Relaxed structures from a DFT study of an N vacancy near the interface of SiO2 on the polar faces of GaN

They can include metastable forms and reference structures, such as a clean host or a free molecule. Learned potentials proposed many of the starting structures, and made any amorphous part.

A periodic cell (Ga79H6N74O73Si33, charge -2, net moment 1 μB), relaxed in r2SCAN:
265
Lattice="11.4786 0 0 -0.4415 11.4701 0 0.483 -0.349 25.1699" pbc="T T T"
N 2.324 8.874 0.42
N 8.486 7.231 0.492
N 4.622 11.142 0.589
N 9.413 4.204 0.666
N 6.28 4.909 0.718
N 3.255 5.761 0.704
N 0.144 6.508 0.695
N 5.438 8.041 0.677
N 1.923 0.487 0.836
N 1.053 3.491 0.816
N 10.739 9.588 0.809
N 7.749 10.381 0.82
N 10.349 1.204 0.873
N 7.218 1.95 0.862
N 4.152 2.751 0.949
Ga 4.099 9.377 1.217
Ga 11.162 4.761 1.333
Ga 8.047 5.457 1.256
Ga 1.907 7.087 1.261
Ga 10.281 7.761 1.255
Ga 7.229 8.574 1.33
Ga 1.054 10.116 1.324
Ga 6.788 0.142 1.383
Ga 3.754 0.916 1.353
Ga 9.003 2.445 1.399
Ga 2.802 4.021 1.431
Ga 5.034 6.228 1.374
Ga 0.594 1.733 1.484
Ga 5.919 3.221 1.522
Ga 9.484 10.909 1.486
N 8.108 5.518 3.225
N 1.935 7.08 3.228
N 10.278 7.801 3.231
N 4.123 9.352 3.205
N 6.787 0.151 3.331
N 3.72 0.93 3.319
N 8.984 2.442 3.331
N 11.208 4.755 3.269
N 5.037 6.284 3.306
N 7.229 8.56 3.272
N 1.049 10.1 3.275
N 0.621 1.709 3.391
N 5.921 3.236 3.425
N 2.818 4.011 3.353
N 9.452 10.865 3.398
Ga 9.436 4.244 3.901
Ga 3.259 5.81 3.947
Ga 0.153 6.554 3.896
Ga 5.449 8.083 3.927
Ga 2.381 8.845 3.931
Ga 1.951 0.413 3.959
Ga 10.325 1.194 4.004
Ga 7.232 1.936 4.01
Ga 4.143 2.722 4.009
Ga 1.047 3.504 3.981
Ga 6.384 5.037 4.014
Ga 8.541 7.27 3.96
Ga 10.767 9.559 3.964
Ga 7.669 10.342 3.977
Ga 4.58 11.114 3.963
N 9.498 4.193 5.792
N 1.946 0.419 5.895
N 10.341 1.171 5.929
N 7.222 1.958 5.935
N 4.163 2.747 5.946
N 1.075 3.488 5.897
N 3.275 5.819 5.879
N 0.158 6.566 5.851
N 8.531 7.267 5.91
N 5.457 8.096 5.882
N 2.384 8.862 5.878
N 10.769 9.57 5.911
N 7.666 10.352 5.918
N 4.583 11.132 5.912
N 6.407 5.064 5.953
Ga 9.008 2.458 6.522
Ga 2.821 4.041 6.537
Ga 11.215 4.761 6.489
Ga 1.927 7.076 6.517
Ga 6.794 0.176 6.577
Ga 3.698 0.952 6.555
Ga 0.635 1.703 6.551
Ga 5.944 3.297 6.604
Ga 5.044 6.313 6.583
Ga 10.269 7.796 6.582
Ga 7.225 8.563 6.58
Ga 4.143 9.354 6.574
Ga 1.048 10.12 6.562
Ga 9.442 10.858 6.554
Ga 8.247 5.424 6.713
N 8.982 2.462 8.444
N 11.212 4.773 8.415
N 1.889 7.107 8.445
N 6.782 0.228 8.519
N 3.684 1.003 8.488
N 0.643 1.716 8.483
N 2.79 4.079 8.452
N 4.953 6.373 8.524
N 10.157 7.79 8.539
N 7.171 8.642 8.528
N 4.116 9.395 8.536
N 1.021 10.148 8.512
N 9.437 10.889 8.489
N 5.959 3.411 8.551
Ga 9.349 4.336 8.902
Ga 0.118 6.566 9.04
Ga 10.336 1.238 9.092
Ga 4.138 2.841 9.063
Ga 1.037 3.519 9.117
Ga 2.326 8.86 9.141
Ga 10.727 9.598 9.139
Ga 4.563 11.213 9.114
Ga 1.935 0.464 9.226
Ga 7.215 2.044 9.154
Ga 3.209 5.843 9.171
Ga 5.441 8.109 9.218
Ga 7.679 10.406 9.174
Ga 8.248 7.173 9.299
Ga 6.359 5.27 9.382
N 4.023 2.839 10.936
N 9.327 4.292 10.903
N 0.149 6.613 10.948
N 10.331 1.269 10.978
N 0.98 3.576 11.031
N 7.151 2.018 11.107
N 3.219 5.87 11.089
N 2.364 8.866 11.085
N 10.806 9.636 11.117
N 7.721 10.43 11.113
N 4.544 11.226 11.072
N 1.962 0.47 11.239
N 8.506 7.362 11.32
N 5.468 8.124 11.258
N 6.191 5.026 11.407
Ga 10.308 7.84 11.469
Ga 4.118 9.429 11.475
Ga 11.104 4.837 11.557
Ga 6.795 0.223 11.716
Ga 3.747 1.119 11.708
Ga 8.973 2.488 11.674
Ga 2.722 4.088 11.744
Ga 9.514 10.983 11.691
Ga 5.735 3.183 11.751
Ga 8.045 5.493 11.784
Ga 1.866 7.071 11.806
Ga 0.559 1.803 11.853
Ga 7.244 8.71 11.944
Ga 1.081 10.133 11.869
Ga 4.878 6.342 12.012
O 4.84 2.024 13.193
H 2.755 4.031 13.269
O 11.006 5.333 13.308
H 1.716 6.979 13.315
O 10.546 -0.185 13.394
O 8.922 1.941 13.428
O 6.033 11.238 13.42
O 8.353 5.108 13.516
O 1.35 9.679 13.612
O 7.361 8.989 13.746
O 4.694 6.422 13.843
Si 9.649 0.799 14.321
Si 9.747 5.295 14.286
Si 6.892 10.366 14.465
Si 4.884 2.385 14.79
O 6.032 3.55 14.886
Si 2.235 9.47 14.92
O 3.356 10.657 14.928
O 8.563 -0.197 15.034
O 3.042 8.071 15.047
Si 3.822 6.658 15.176
O 9.668 6.675 15.194
O 3.432 2.9 15.281
O 9.905 4.101 15.35
O 2.711 5.46 15.38
O 10.553 1.519 15.476
O 5.302 1.151 15.745
O 5.853 10.13 15.709
O 0.89 3.424 15.8
Si 2.408 3.968 15.937
O 7.373 5.712 16
Si 4.544 11.043 15.961
Si 10.823 3.003 16.059
Si 6.764 4.199 16.179
O 1.368 9.598 16.269
Si 8.559 6.797 16.355
O 4.715 6.721 16.583
O 8.179 8.371 16.605
O 7.815 3.137 16.793
O 10.371 9.877 16.897
O 5.591 4.366 17.297
O 2.656 4.001 17.521
Si 8.896 9.54 17.479
Si 0.38 9.602 17.505
O 4.026 10.784 17.475
O 10.306 3.022 17.627
O 7.916 10.806 17.728
O 9.115 6.334 17.818
Si 5.239 5.847 17.862
Si 8.747 3.029 18.121
O 0.457 8.177 18.308
O 0.825 10.799 18.53
O 6.592 6.334 18.675
O 8.418 1.674 18.93
Si 2.704 4.794 18.903
Si 4.706 -0.203 18.994
Si 7.848 0.172 19.031
O 4.053 5.702 18.959
Si 8.131 5.866 19.023
O 9.262 9.075 19.002
O 8.338 4.256 19.12
O 1.418 5.768 19.077
O 6.258 0.178 19.159
O 3.861 1.161 19.248
Si 0.949 7.245 19.541
O 2.729 3.612 19.994
O 3.845 10.051 19.998
Si 1.069 -0.207 20.076
O 2.241 7.937 20.224
Si 3.026 2.062 20.311
Si 9.325 10.009 20.334
O 1.578 1.3 20.394
O 8.596 6.538 20.418
O 7.986 10.907 20.368
O 10.539 11.078 20.414
O 11.217 7.038 20.619
Si 2.747 9.302 20.928
O 1.467 10.287 21.051
Si 9.757 7.285 21.263
O 9.485 8.873 21.454
O 3.946 2.175 21.637
O 5.353 0.035 22.319
O 3.217 8.902 22.434
Si 4.845 1.482 22.774
O 9.654 6.718 22.802
O 5.741 8.974 23.39
O 6.071 2.252 23.512
O 4.938 4.479 23.489
O 11.091 4.603 23.506
O 2.354 5.076 23.543
O 1.11 7.676 23.508
O 9.827 2.237 23.58
O 8.385 4.398 23.596
O 6.996 6.578 23.644
O 1.156 1.199 23.705
O 7.813 -0.238 23.77
O 4.307 6.924 23.787
Si 2.296 8.712 23.779
O 8.348 8.652 23.802
Ga 5.623 10.716 23.771
O 9.936 10.663 23.783
O 3.726 1.065 23.938
Ga 6.626 4.013 23.949
Ga 0.78 5.917 23.915
Si 8.55 7.068 23.93
O 1.685 10.225 23.854
Si 9.821 3.776 24.017
Ga 10.892 0.898 24.081
Si 3.804 5.4 24.083
Si 5.761 7.578 24.082
Si 8.473 10.185 24.223
Si 2.347 0.299 24.253
H 7.657 1.564 25.007
H 1.555 3.086 24.963
H 11.171 9.352 24.962
H 4.71 2.422 25.104

A periodic cell (Ga79H6N74O73Si33, charge -1), relaxed in r2SCAN:
265
Lattice="11.4786 0 0 -0.4415 11.4701 0 0.483 -0.349 25.1699" pbc="T T T"
N 2.275 8.857 0.43
N 8.434 7.207 0.504
N 4.573 11.117 0.596
N 9.352 4.185 0.688
N 6.219 4.882 0.728
N 3.189 5.738 0.694
N 0.086 6.485 0.712
N 5.391 8.022 0.672
N 1.858 0.464 0.842
N 0.974 3.473 0.845
N 10.681 9.566 0.834
N 7.7 10.354 0.84
N 10.288 1.192 0.907
N 7.181 1.919 0.882
N 4.072 2.722 0.944
Ga 4.049 9.352 1.219
Ga 3.691 0.881 1.349
Ga 7.986 5.435 1.262
Ga 4.964 6.211 1.347
Ga 1.85 7.068 1.262
Ga 10.222 7.738 1.272
Ga 7.178 8.548 1.336
Ga 1 10.093 1.328
Ga 6.738 0.111 1.393
Ga 8.953 2.439 1.446
Ga 2.731 4.001 1.425
Ga 11.088 4.745 1.37
Ga 0.536 1.707 1.509
Ga 5.85 3.172 1.491
Ga 9.427 10.894 1.51
N 8.022 5.492 3.237
N 1.866 7.055 3.236
N 4.07 9.32 3.213
N 6.737 0.11 3.347
N 3.651 0.881 3.32
N 11.11 4.73 3.322
N 4.944 6.27 3.273
N 10.212 7.775 3.256
N 7.175 8.527 3.284
N 0.994 10.07 3.283
N 0.555 1.68 3.424
N 8.93 2.447 3.39
N 5.838 3.16 3.395
N 2.734 3.979 3.352
N 9.392 10.853 3.428
Ga 6.26 4.982 3.915
Ga 3.183 5.775 3.933
Ga 0.092 6.529 3.913
Ga 5.396 8.05 3.922
Ga 2.328 8.819 3.934
Ga 1.885 0.378 3.973
Ga 10.259 1.18 4.049
Ga 7.174 1.896 4.01
Ga 4.052 2.675 3.984
Ga 0.967 3.481 4.001
Ga 9.333 4.255 3.989
Ga 8.473 7.234 3.976
Ga 10.713 9.541 3.963
Ga 7.617 10.302 3.996
Ga 4.525 11.08 3.965
N 6.175 4.959 5.81
N 1.872 0.38 5.92
N 7.173 1.904 5.942
N 4.032 2.673 5.925
N 0.964 3.471 5.926
N 9.322 4.275 5.935
N 3.183 5.768 5.869
N 0.11 6.533 5.873
N 8.477 7.21 5.942
N 5.425 8.051 5.887
N 2.345 8.835 5.892
N 10.727 9.557 5.908
N 7.631 10.294 5.949
N 4.541 11.09 5.925
N 10.26 1.18 5.992
Ga 5.818 3.185 6.514
Ga 2.727 3.996 6.543
Ga 11.113 4.751 6.544
Ga 4.944 6.27 6.527
Ga 1.885 7.046 6.509
Ga 6.761 0.117 6.582
Ga 3.635 0.882 6.558
Ga 0.578 1.68 6.578
Ga 8.922 2.494 6.584
Ga 10.244 7.781 6.56
Ga 7.201 8.502 6.617
Ga 4.117 9.308 6.579
Ga 1.003 10.078 6.583
Ga 9.405 10.828 6.572
Ga 7.869 5.427 6.692
N 1.971 7.063 8.434
N 6.816 0.121 8.537
N 3.66 0.896 8.506
N 0.618 1.685 8.533
N 8.94 2.605 8.511
N 5.83 3.168 8.456
N 2.737 4.014 8.479
N 11.201 4.757 8.474
N 4.987 6.283 8.486
N 10.35 7.859 8.493
N 9.451 10.861 8.518
N 7.302 8.449 8.583
N 4.182 9.317 8.551
N 1.057 10.113 8.555
Ga 6.394 4.993 8.927
Ga 10.259 1.253 9.036
Ga 4.058 2.729 9.05
Ga 0.206 6.558 9.021
Ga 7.206 1.966 9.122
Ga 2.378 8.81 9.141
Ga 4.583 11.142 9.128
Ga 1.929 0.411 9.232
Ga 0.993 3.482 9.179
Ga 9.383 4.517 9.212
Ga 3.248 5.771 9.163
Ga 5.525 8.002 9.204
Ga 10.781 9.587 9.214
Ga 7.718 10.287 9.192
Ga 8.701 7.095 9.299
N 10.267 1.204 10.916
N 4.021 2.779 10.934
N 0.26 6.545 10.896
N 7.163 1.965 11.075
N 9.409 4.21 11.149
N 6.296 4.992 11.139
N 3.268 5.778 11.084
N 2.413 8.818 11.093
N 7.771 10.38 11.144
N 4.571 11.167 11.112
N 0.946 3.454 11.202
N 5.529 8.064 11.225
N 10.839 9.52 11.249
N 1.971 0.432 11.3
N 8.575 7.321 11.306
Ga 4.173 9.351 11.468
Ga 5.773 3.174 11.629
Ga 11.153 4.859 11.642
Ga 6.832 0.179 11.712
Ga 0.477 1.606 11.681
Ga 8.953 2.433 11.69
Ga 10.408 7.636 11.723
Ga 9.573 10.922 11.692
Ga 3.798 1.076 11.754
Ga 2.76 4.019 11.783
Ga 8.06 5.477 11.782
Ga 1.946 7.014 11.785
Ga 4.978 6.266 11.898
Ga 7.307 8.636 11.927
Ga 1.135 10.057 11.915
O 10.714 6.016 13.12
O 10.953 0.295 13.217
O 4.893 2.052 13.192
H 2.759 3.965 13.308
H 1.757 6.938 13.295
O 6.659 -0.128 13.461
O 8.934 1.969 13.452
O 8.207 5.317 13.582
O 4.822 6.348 13.744
O 7.366 8.953 13.728
O 1.473 9.752 13.668
Si 9.826 0.913 14.272
Si 9.633 5.574 14.258
Si 7.064 10.381 14.429
Si 4.966 2.433 14.788
O 8.492 11.124 14.804
O 6.076 3.636 14.87
O 3.228 8.093 14.889
Si 2.405 9.486 14.937
O 10.115 4.241 15.016
O 3.533 10.666 14.969
Si 3.97 6.666 15.078
O 3.517 2.929 15.316
O 2.832 5.503 15.31
O 9.649 6.831 15.289
O 10.599 1.669 15.482
O 0.984 3.515 15.677
O 6.09 10.265 15.737
O 5.419 1.219 15.751
Si 10.9 3.195 15.949
Si 2.499 4.037 15.909
O 7.396 5.825 16.05
Si 4.724 11.102 15.984
Si 6.798 4.298 16.162
O 1.552 9.518 16.303
Si 8.539 6.939 16.441
O 4.824 6.769 16.501
O 7.914 3.271 16.715
O 8.191 8.515 16.663
O 10.511 9.864 16.855
O 5.641 4.428 17.302
O 10.367 3.326 17.497
O 2.628 4.118 17.499
Si 0.506 9.575 17.502
Si 9.029 9.646 17.484
O 4.214 10.813 17.494
O 8.124 10.974 17.687
Si 5.29 5.929 17.829
O 9.136 6.472 17.875
Si 8.831 3.191 18.057
O 0.519 8.159 18.312
O 0.93 10.784 18.519
O 6.612 6.427 18.679
O 8.573 1.814 18.849
Si 2.762 4.871 18.901
O 4.072 5.832 18.887
Si 4.877 -0.184 19.024
Si 8.015 0.307 18.999
O 9.378 9.186 19.007
O 6.424 0.256 19.146
O 8.367 4.36 19.093
Si 8.145 5.97 19.058
O 1.472 5.8 19.204
O 4.001 1.158 19.285
Si 0.992 7.292 19.6
O 2.929 3.663 19.943
Si 1.2 -0.135 20.042
O 4.026 10.04 20.008
O 1.64 1.411 20.249
Si 3.124 2.102 20.277
O 2.26 8.051 20.254
O 8.151 11.065 20.345
Si 9.44 10.096 20.355
O 8.598 6.623 20.458
O 10.699 11.102 20.459
O 11.233 7.112 20.653
Si 2.866 9.383 20.948
O 1.686 10.485 21.051
Si 9.773 7.356 21.301
O 9.503 8.947 21.475
O 3.934 2.184 21.67
O 5.341 0.029 22.321
O 3.23 8.944 22.477
Si 4.813 1.461 22.798
O 9.653 6.749 22.824
O 5.724 8.956 23.381
O 4.898 4.469 23.484
O 11.041 4.582 23.528
O 2.305 5.048 23.533
O 1.105 7.641 23.496
O 6.023 2.231 23.563
O 9.763 2.22 23.602
O 8.342 4.399 23.61
O 6.962 6.562 23.642
O 1.099 1.189 23.721
O 7.774 -0.253 23.793
O 4.264 6.908 23.784
O 8.311 8.636 23.813
Si 2.263 8.702 23.781
O 9.897 10.65 23.819
Ga 5.586 10.692 23.777
O 3.678 1.007 23.935
Ga 0.737 5.893 23.925
Si 8.515 7.052 23.938
O 1.599 10.194 23.865
Si 9.77 3.759 24.036
Ga 6.581 4 23.956
Ga 10.836 0.89 24.11
Si 3.754 5.382 24.071
Si 5.722 7.56 24.073
Si 8.432 10.167 24.242
Si 2.283 0.271 24.254
H 7.653 1.524 25.026
H 1.458 3.065 24.991
H 11.107 9.338 24.988
H 4.622 2.393 25.099

A periodic cell (Ga79H6N74O73Si33, net moment 1 μB), relaxed in r2SCAN:
265
Lattice="11.4786 0 0 -0.4415 11.4701 0 0.483 -0.349 25.1699" pbc="T T T"
N 2.312 8.844 0.433
N 8.469 7.198 0.502
N 4.601 11.11 0.604
N 9.393 4.176 0.689
N 6.259 4.877 0.74
N 3.235 5.729 0.717
N 0.129 6.479 0.706
N 5.419 8.005 0.688
N 1.9 0.457 0.845
N 1.026 3.46 0.836
N 10.719 9.558 0.82
N 7.728 10.351 0.841
N 10.325 1.179 0.895
N 7.199 1.92 0.891
N 4.124 2.718 0.967
Ga 10.263 7.73 1.248
Ga 4.08 9.343 1.218
Ga 11.14 4.734 1.341
Ga 8.025 5.427 1.256
Ga 1.891 7.058 1.262
Ga 7.207 8.543 1.323
Ga 1.038 10.085 1.315
Ga 6.765 0.109 1.386
Ga 3.728 0.88 1.354
Ga 8.983 2.419 1.417
Ga 2.776 3.99 1.435
Ga 5.01 6.196 1.376
Ga 0.573 1.698 1.493
Ga 5.891 3.187 1.53
Ga 9.463 10.881 1.49
N 8.074 5.485 3.243
N 1.91 7.04 3.246
N 10.258 7.766 3.238
N 4.098 9.312 3.219
N 6.757 0.113 3.345
N 3.687 0.889 3.335
N 11.171 4.717 3.295
N 5.003 6.245 3.32
N 7.197 8.526 3.278
N 1.027 10.064 3.279
N 0.59 1.67 3.413
N 8.955 2.416 3.366
N 5.881 3.195 3.445
N 2.781 3.971 3.367
N 9.424 10.832 3.413
Ga 9.398 4.22 3.914
Ga 3.228 5.764 3.949
Ga 0.129 6.516 3.895
Ga 8.515 7.246 3.931
Ga 5.419 8.043 3.923
Ga 2.354 8.81 3.929
Ga 10.748 9.528 3.947
Ga 1.92 0.37 3.964
Ga 10.295 1.158 4.014
Ga 7.196 1.894 4.007
Ga 4.098 2.678 4.011
Ga 1.014 3.466 3.987
Ga 6.343 4.996 3.998
Ga 7.64 10.305 3.97
Ga 4.549 11.073 3.962
N 9.429 4.189 5.841
N 1.903 0.371 5.919
N 7.174 1.908 5.945
N 1.022 3.447 5.918
N 3.244 5.756 5.896
N 0.133 6.515 5.868
N 8.508 7.251 5.899
N 5.425 8.042 5.896
N 2.352 8.821 5.891
N 10.747 9.537 5.904
N 7.634 10.306 5.927
N 4.547 11.083 5.926
N 10.294 1.139 5.961
N 4.1 2.695 5.964
N 6.359 5.009 5.962
Ga 8.948 2.43 6.511
Ga 11.173 4.717 6.505
Ga 1.912 7.03 6.501
Ga 10.262 7.771 6.545
Ga 9.414 10.802 6.543
Ga 6.756 0.12 6.569
Ga 3.658 0.893 6.559
Ga 0.599 1.662 6.556
Ga 5.88 3.229 6.58
Ga 2.763 3.989 6.559
Ga 8.161 5.45 6.616
Ga 5.002 6.263 6.58
Ga 7.189 8.523 6.566
Ga 4.112 9.304 6.574
Ga 1.014 10.07 6.574
N 8.902 2.468 8.439
N 11.141 4.714 8.448
N 1.905 7.047 8.429
N 6.753 0.141 8.528
N 3.637 0.913 8.512
N 0.593 1.662 8.512
N 5.862 3.291 8.534
N 2.706 4.009 8.501
N 4.953 6.281 8.542
N 10.186 7.76 8.505
N 7.171 8.534 8.533
N 4.108 9.319 8.55
N 9.415 10.808 8.493
N 0.987 10.081 8.552
Ga 10.252 1.181 9.002
Ga 9.307 4.295 8.993
Ga 0.131 6.521 8.989
Ga 7.151 1.963 9.134
Ga 4.051 2.746 9.078
Ga 2.314 8.794 9.143
Ga 4.531 11.134 9.129
Ga 1.892 0.392 9.223
Ga 0.958 3.45 9.18
Ga 3.181 5.772 9.188
Ga 8.404 7.195 9.238
Ga 5.431 8.028 9.219
Ga 10.709 9.522 9.208
Ga 7.66 10.33 9.166
Ga 6.246 5.066 9.351
N 10.201 1.19 10.876
N 0.196 6.53 10.854
N 3.958 2.761 10.96
N 9.294 4.243 10.965
N 7.095 1.961 11.082
N 3.191 5.768 11.114
N 2.346 8.8 11.092
N 7.714 10.364 11.114
N 4.511 11.153 11.112
N 0.862 3.431 11.198
N 8.483 7.27 11.22
N 5.454 8.051 11.245
N 10.765 9.491 11.248
N 1.9 0.408 11.277
N 6.153 4.947 11.354
Ga 4.098 9.345 11.49
Ga 8.896 2.444 11.621
Ga 11.055 4.843 11.552
Ga 6.777 0.163 11.695
Ga 3.716 1.044 11.738
Ga 0.402 1.574 11.701
Ga 10.326 7.598 11.673
Ga 9.511 10.915 11.668
Ga 5.685 3.108 11.768
Ga 2.68 3.999 11.799
Ga 7.975 5.447 11.782
Ga 1.856 7.002 11.789
Ga 7.239 8.624 11.902
Ga 1.07 10.039 11.914
Ga 4.864 6.276 12.005
O 10.614 6.003 13.038
O 10.956 0.353 13.168
O 4.851 2.03 13.221
H 2.68 3.93 13.324
H 1.641 6.958 13.298
O 6.63 -0.14 13.441
O 8.964 2.051 13.398
O 8.185 5.232 13.562
O 7.386 8.956 13.692
O 1.46 9.792 13.661
O 4.765 6.405 13.825
Si 9.817 0.966 14.23
Si 9.597 5.56 14.239
Si 7.063 10.383 14.399
O 8.488 11.158 14.715
Si 4.942 2.425 14.82
O 6.04 3.639 14.869
O 3.11 8.084 14.947
Si 2.368 9.52 14.95
O 3.552 10.645 14.949
O 10.146 4.27 15.012
Si 3.892 6.686 15.154
O 9.591 6.842 15.234
O 3.495 2.916 15.339
O 2.788 5.489 15.345
O 10.566 1.69 15.464
O 0.976 3.488 15.724
O 6.105 10.262 15.716
O 5.421 1.208 15.758
Si 10.886 3.203 15.961
Si 2.484 4.021 15.954
O 7.342 5.86 16.011
Si 4.731 11.087 15.979
Si 6.763 4.327 16.152
O 1.519 9.633 16.307
Si 8.502 6.954 16.414
O 4.75 6.799 16.565
O 7.897 3.316 16.695
O 8.178 8.531 16.65
O 10.485 9.887 16.856
O 5.612 4.452 17.295
O 10.339 3.331 17.497
O 2.646 4.1 17.537
Si 0.479 9.613 17.513
Si 9.008 9.657 17.488
O 4.213 10.802 17.484
O 8.093 10.979 17.678
O 9.105 6.465 17.837
Si 5.257 5.938 17.866
Si 8.799 3.206 18.049
O 0.522 8.175 18.283
O 0.887 10.802 18.554
O 6.596 6.442 18.679
O 8.534 1.826 18.826
Si 2.744 4.863 18.938
O 4.066 5.808 18.947
Si 4.853 -0.174 19.014
Si 7.987 0.318 18.99
Si 8.131 5.98 19.044
O 9.367 9.204 19.01
O 6.397 0.273 19.142
O 8.341 4.371 19.09
O 1.452 5.805 19.19
O 3.965 1.163 19.268
Si 0.986 7.306 19.577
O 2.88 3.658 19.988
O 4.007 10.054 20.001
Si 1.178 -0.139 20.087
O 2.264 8.047 20.229
O 1.635 1.397 20.314
Si 3.115 2.097 20.298
O 8.129 11.082 20.335
O 8.599 6.633 20.436
Si 9.415 10.109 20.364
O 10.676 11.108 20.507
O 11.227 7.149 20.633
Si 2.862 9.373 20.939
O 1.665 10.454 21.072
Si 9.766 7.369 21.286
O 9.463 8.952 21.477
O 3.975 2.179 21.662
O 5.359 0.021 22.329
O 3.256 8.919 22.456
Si 4.846 1.462 22.799
O 9.664 6.745 22.805
O 5.738 8.947 23.408
O 4.933 4.456 23.502
O 11.072 4.585 23.528
O 1.137 7.636 23.496
O 6.064 2.223 23.565
O 9.798 2.215 23.605
O 8.377 4.401 23.624
O 2.34 5.026 23.559
O 6.982 6.548 23.65
O 1.136 1.173 23.72
O 7.798 -0.259 23.798
O 4.285 6.897 23.797
O 8.325 8.623 23.829
Si 2.306 8.688 23.772
O 9.923 10.636 23.817
Ga 5.61 10.687 23.778
O 3.713 1.026 23.946
Ga 0.776 5.889 23.916
Si 8.538 7.038 23.931
O 1.659 10.187 23.872
Si 9.806 3.755 24.034
Ga 6.617 3.99 23.961
Ga 10.871 0.876 24.091
Si 3.79 5.368 24.088
Si 5.745 7.545 24.086
Si 8.455 10.157 24.239
Si 2.328 0.266 24.254
H 7.639 1.539 25.034
H 1.527 3.054 24.983
H 11.148 9.33 24.974
H 4.69 2.391 25.122
